Relaxed structures from a DFT study of HI adsorbed on Mo(110) precovered with 6.2 Br per nm²

They can include metastable forms and reference structures, such as a clean host or a free molecule. Learned potentials proposed many of the starting structures, and made any amorphous part.

A slab (Br7HIMo64), relaxed in rev-vdW-DF2 with the first 32 atoms held:
73
Lattice="10.9074 0 0 -3.6358 10.2836 0 0 0 25" pbc="T T F"
Mo 0 0 6
Mo 2.727 0 6
Mo 5.454 0 6
Mo 8.181 0 6
Mo -0.909 2.571 6
Mo 1.818 2.571 6
Mo 4.545 2.571 6
Mo 7.272 2.571 6
Mo -1.818 5.142 6
Mo 0.909 5.142 6
Mo 3.636 5.142 6
Mo 6.363 5.142 6
Mo -2.727 7.713 6
Mo 0 7.713 6
Mo 2.727 7.713 6
Mo 5.454 7.713 6
Mo 0.909 1.285 8.226
Mo 3.636 1.285 8.226
Mo 6.363 1.285 8.226
Mo 9.089 1.285 8.226
Mo 0 3.856 8.226
Mo 2.727 3.856 8.226
Mo 5.454 3.856 8.226
Mo 8.181 3.856 8.226
Mo -0.909 6.427 8.226
Mo 1.818 6.427 8.226
Mo 4.545 6.427 8.226
Mo 7.272 6.427 8.226
Mo -1.818 8.998 8.226
Mo 0.909 8.998 8.226
Mo 3.636 8.998 8.226
Mo 6.363 8.998 8.226
Mo 7.287 2.563 10.447
Mo 3.64 5.14 10.444
Mo 0.015 7.7 10.446
Mo 5.441 7.729 10.439
Mo 2.731 0 10.478
Mo 5.449 0.004 10.473
Mo 8.176 0.001 10.477
Mo 1.799 2.58 10.452
Mo 4.548 2.57 10.478
Mo 9.997 2.57 10.471
Mo 0.909 5.141 10.47
Mo 6.376 5.134 10.468
Mo 9.078 5.149 10.455
Mo 2.713 7.714 10.455
Mo 8.178 7.707 10.482
Mo -3.63 10.27 10.464
Mo -0.035 3.891 12.542
Mo 3.585 1.332 12.56
Mo 9.133 1.265 12.552
Mo 5.508 3.806 12.574
Mo 1.844 6.418 12.554
Mo 4.519 6.369 12.623
Mo 7.188 6.478 12.557
Mo -1.754 8.962 12.55
Mo 3.646 8.982 12.579
Mo 0.9 1.282 12.745
Mo 6.364 1.312 12.746
Mo 2.735 3.862 12.739
Mo 8.169 3.865 12.728
Mo -0.904 6.434 12.737
Mo 0.911 8.996 12.734
Mo 6.358 9.003 12.753
Br 4.695 0.554 14.785
Br 8.083 2.069 14.806
Br 1.058 3.132 14.78
Br 4.401 4.719 14.779
Br 8.312 5.706 14.772
Br 0.776 7.154 14.812
Br -2.768 9.748 14.805
I 4.617 8.55 15.167
H 4.488 10.032 16.038

A slab (Br7HIMo64), relaxed in rev-vdW-DF2 with the first 32 atoms held:
73
Lattice="10.9074 0 0 -3.6358 10.2836 0 0 0 25" pbc="T T F"
Mo 0 0 6
Mo 2.727 0 6
Mo 5.454 0 6
Mo 8.181 0 6
Mo -0.909 2.571 6
Mo 1.818 2.571 6
Mo 4.545 2.571 6
Mo 7.272 2.571 6
Mo -1.818 5.142 6
Mo 0.909 5.142 6
Mo 3.636 5.142 6
Mo 6.363 5.142 6
Mo -2.727 7.713 6
Mo 0 7.713 6
Mo 2.727 7.713 6
Mo 5.454 7.713 6
Mo 0.909 1.285 8.226
Mo 3.636 1.285 8.226
Mo 6.363 1.285 8.226
Mo 9.089 1.285 8.226
Mo 0 3.856 8.226
Mo 2.727 3.856 8.226
Mo 5.454 3.856 8.226
Mo 8.181 3.856 8.226
Mo -0.909 6.427 8.226
Mo 1.818 6.427 8.226
Mo 4.545 6.427 8.226
Mo 7.272 6.427 8.226
Mo -1.818 8.998 8.226
Mo 0.909 8.998 8.226
Mo 3.636 8.998 8.226
Mo 6.363 8.998 8.226
Mo 0.921 5.13 10.447
Mo 6.343 5.148 10.438
Mo -2.724 7.709 10.444
Mo 4.562 10.274 10.446
Mo 0 0 10.47
Mo 2.711 0.015 10.452
Mo 1.818 2.572 10.47
Mo 4.559 2.57 10.463
Mo 7.276 2.574 10.481
Mo 9.988 2.579 10.455
Mo -1.806 5.132 10.468
Mo 3.633 5.146 10.478
Mo 0.002 7.711 10.478
Mo 2.721 7.715 10.473
Mo 5.448 7.725 10.455
Mo 1.819 10.28 10.478
Mo 0.865 1.307 12.542
Mo 6.419 1.237 12.55
Mo 2.759 3.822 12.553
Mo 8.105 3.919 12.555
Mo -0.844 6.394 12.574
Mo 4.561 6.424 12.578
Mo 7.317 6.471 12.623
Mo 0.847 9.031 12.56
Mo 6.38 8.976 12.554
Mo 3.636 1.296 12.745
Mo 9.084 1.278 12.737
Mo -0.012 3.865 12.727
Mo 5.447 3.859 12.748
Mo 1.792 6.417 12.746
Mo -1.822 8.989 12.739
Mo 3.638 8.997 12.735
Br 1.946 0.529 14.78
Br 5.338 1.933 14.803
Br 9.206 3.115 14.772
Br 1.649 4.544 14.805
Br -2.074 7.131 14.78
Br 1.952 8.243 14.786
Br 5.33 9.736 14.812
I 5.295 5.651 15.166
H 3.86 5.277 16.043

A slab (Br7HIMo64), relaxed in rev-vdW-DF2 with the first 32 atoms held:
73
Lattice="10.9074 0 0 -3.6358 10.2836 0 0 0 25" pbc="T T F"
Mo 0 0 6
Mo 2.727 0 6
Mo 5.454 0 6
Mo 8.181 0 6
Mo -0.909 2.571 6
Mo 1.818 2.571 6
Mo 4.545 2.571 6
Mo 7.272 2.571 6
Mo -1.818 5.142 6
Mo 0.909 5.142 6
Mo 3.636 5.142 6
Mo 6.363 5.142 6
Mo -2.727 7.713 6
Mo 0 7.713 6
Mo 2.727 7.713 6
Mo 5.454 7.713 6
Mo 0.909 1.285 8.226
Mo 3.636 1.285 8.226
Mo 6.363 1.285 8.226
Mo 9.089 1.285 8.226
Mo 0 3.856 8.226
Mo 2.727 3.856 8.226
Mo 5.454 3.856 8.226
Mo 8.181 3.856 8.226
Mo -0.909 6.427 8.226
Mo 1.818 6.427 8.226
Mo 4.545 6.427 8.226
Mo 7.272 6.427 8.226
Mo -1.818 8.998 8.226
Mo 0.909 8.998 8.226
Mo 3.636 8.998 8.226
Mo 6.363 8.998 8.226
Mo 7.255 2.579 10.448
Mo 3.635 5.149 10.449
Mo -0.013 7.725 10.448
Mo 5.472 7.7 10.428
Mo 7.264 10.283 10.449
Mo 8.168 0.006 10.474
Mo 1.837 2.558 10.45
Mo 4.548 2.571 10.473
Mo 9.996 2.575 10.477
Mo -1.818 5.141 10.484
Mo 0.904 5.143 10.477
Mo 6.374 5.139 10.47
Mo -2.72 7.703 10.47
Mo 2.717 7.723 10.474
Mo -0.908 10.28 10.473
Mo 1.829 10.276 10.453
Mo 3.673 1.259 12.541
Mo 3.72 8.939 12.545
Mo 9.037 1.335 12.569
Mo 0.061 3.813 12.563
Mo 5.424 3.883 12.556
Mo 1.753 6.46 12.569
Mo 7.218 6.465 12.621
Mo -1.853 9.017 12.556
Mo 0.898 1.275 12.738
Mo 6.378 1.29 12.739
Mo 8.178 3.84 12.737
Mo 2.733 3.87 12.738
Mo -0.895 6.435 12.737
Mo 4.518 6.387 12.653
Mo 0.91 8.982 12.739
Mo 6.392 9.037 12.652
Br 10.131 0.45 14.783
Br 2.571 2.039 14.77
Br 6.471 3.082 14.803
Br -1.041 4.592 14.784
Br 2.951 5.724 14.783
Br -0.748 8.297 14.803
Br 2.603 9.728 14.76
I 6.639 6.875 15.386
H 7.779 6.056 16.333

A slab (Br7HIMo64), relaxed in rev-vdW-DF2 with the first 32 atoms held:
73
Lattice="10.9074 0 0 -3.6358 10.2836 0 0 0 25" pbc="T T F"
Mo 0 0 6
Mo 2.727 0 6
Mo 5.454 0 6
Mo 8.181 0 6
Mo -0.909 2.571 6
Mo 1.818 2.571 6
Mo 4.545 2.571 6
Mo 7.272 2.571 6
Mo -1.818 5.142 6
Mo 0.909 5.142 6
Mo 3.636 5.142 6
Mo 6.363 5.142 6
Mo -2.727 7.713 6
Mo 0 7.713 6
Mo 2.727 7.713 6
Mo 5.454 7.713 6
Mo 0.909 1.285 8.226
Mo 3.636 1.285 8.226
Mo 6.363 1.285 8.226
Mo 9.089 1.285 8.226
Mo 0 3.856 8.226
Mo 2.727 3.856 8.226
Mo 5.454 3.856 8.226
Mo 8.181 3.856 8.226
Mo -0.909 6.427 8.226
Mo 1.818 6.427 8.226
Mo 4.545 6.427 8.226
Mo 7.272 6.427 8.226
Mo -1.818 8.998 8.226
Mo 0.909 8.998 8.226
Mo 3.636 8.998 8.226
Mo 6.363 8.998 8.226
Mo 2.708 0.014 10.45
Mo 4.551 2.574 10.448
Mo 0.923 5.128 10.447
Mo 6.344 5.156 10.426
Mo 1.816 2.574 10.472
Mo 7.287 2.561 10.469
Mo 9.989 2.578 10.454
Mo -1.809 5.132 10.472
Mo 3.624 5.149 10.463
Mo 0.005 7.713 10.478
Mo 2.731 7.711 10.49
Mo 5.443 7.717 10.469
Mo 8.177 7.704 10.461
Mo 1.821 10.28 10.478
Mo 4.559 10.277 10.451
Mo 7.267 10.282 10.474
Mo 0.872 1.313 12.546
Mo 8.095 3.917 12.54
Mo 6.408 1.24 12.574
Mo 2.758 3.845 12.555
Mo 5.431 3.817 12.626
Mo -0.839 6.396 12.563
Mo 4.61 6.377 12.624
Mo 0.842 9.05 12.566
Mo 6.383 8.98 12.563
Mo 3.641 1.292 12.733
Mo 9.083 1.287 12.729
Mo 0.002 3.866 12.733
Mo 1.803 6.426 12.735
Mo 7.289 6.459 12.662
Mo -1.824 8.992 12.742
Mo 3.634 9.014 12.734
Br 1.975 0.542 14.78
Br 5.327 2.163 14.805
Br 9.202 3.142 14.76
Br 1.666 4.561 14.809
Br -2 7.13 14.786
Br 1.938 8.269 14.779
Br 5.349 9.792 14.828
I 5.148 6.287 15.447
H 5.027 4.679 15.851

A slab (Br7HIMo64), relaxed in rev-vdW-DF2 with the first 32 atoms held:
73
Lattice="10.9074 0 0 -3.6358 10.2836 0 0 0 25" pbc="T T F"
Mo 0 0 6
Mo 2.727 0 6
Mo 5.454 0 6
Mo 8.181 0 6
Mo -0.909 2.571 6
Mo 1.818 2.571 6
Mo 4.545 2.571 6
Mo 7.272 2.571 6
Mo -1.818 5.142 6
Mo 0.909 5.142 6
Mo 3.636 5.142 6
Mo 6.363 5.142 6
Mo -2.727 7.713 6
Mo 0 7.713 6
Mo 2.727 7.713 6
Mo 5.454 7.713 6
Mo 0.909 1.285 8.226
Mo 3.636 1.285 8.226
Mo 6.363 1.285 8.226
Mo 9.089 1.285 8.226
Mo 0 3.856 8.226
Mo 2.727 3.856 8.226
Mo 5.454 3.856 8.226
Mo 8.181 3.856 8.226
Mo -0.909 6.427 8.226
Mo 1.818 6.427 8.226
Mo 4.545 6.427 8.226
Mo 7.272 6.427 8.226
Mo -1.818 8.998 8.226
Mo 0.909 8.998 8.226
Mo 3.636 8.998 8.226
Mo 6.363 8.998 8.226
Mo 1.844 2.563 10.423
Mo 7.257 2.583 10.424
Mo -0.024 7.724 10.439
Mo 5.472 7.703 10.447
Mo -0.91 10.264 10.431
Mo 0.004 0.009 10.456
Mo 5.456 0.004 10.473
Mo 8.185 0.004 10.491
Mo -0.909 2.572 10.486
Mo 4.545 2.573 10.46
Mo 0.909 5.138 10.486
Mo 3.633 5.135 10.498
Mo 6.359 5.148 10.458
Mo 9.087 5.133 10.458
Mo 2.727 7.715 10.471
Mo 8.176 7.709 10.468
Mo 3.561 1.321 12.548
Mo -1.823 9.009 12.55
Mo 0.927 1.255 12.646
Mo 8.985 1.343 12.587
Mo 0.127 3.796 12.572
Mo 5.55 3.774 12.587
Mo 7.285 6.409 12.566
Mo 1.753 6.506 12.556
Mo 3.698 8.935 12.58
Mo 6.38 1.243 12.708
Mo 8.156 3.885 12.678
Mo -0.927 6.427 12.728
Mo 4.532 6.447 12.738
Mo 0.916 9.011 12.727
Mo 6.364 8.998 12.732
Mo 2.726 3.886 12.764
Br 10.321 0.59 14.735
Br 4.238 2.672 14.71
Br -1.136 4.585 14.72
Br 2.795 5.775 14.792
Br 6.214 7.192 14.795
Br -0.76 8.239 14.789
Br 2.584 9.773 14.777
H 7.495 2.479 15.228
I 7.404 2.571 16.902
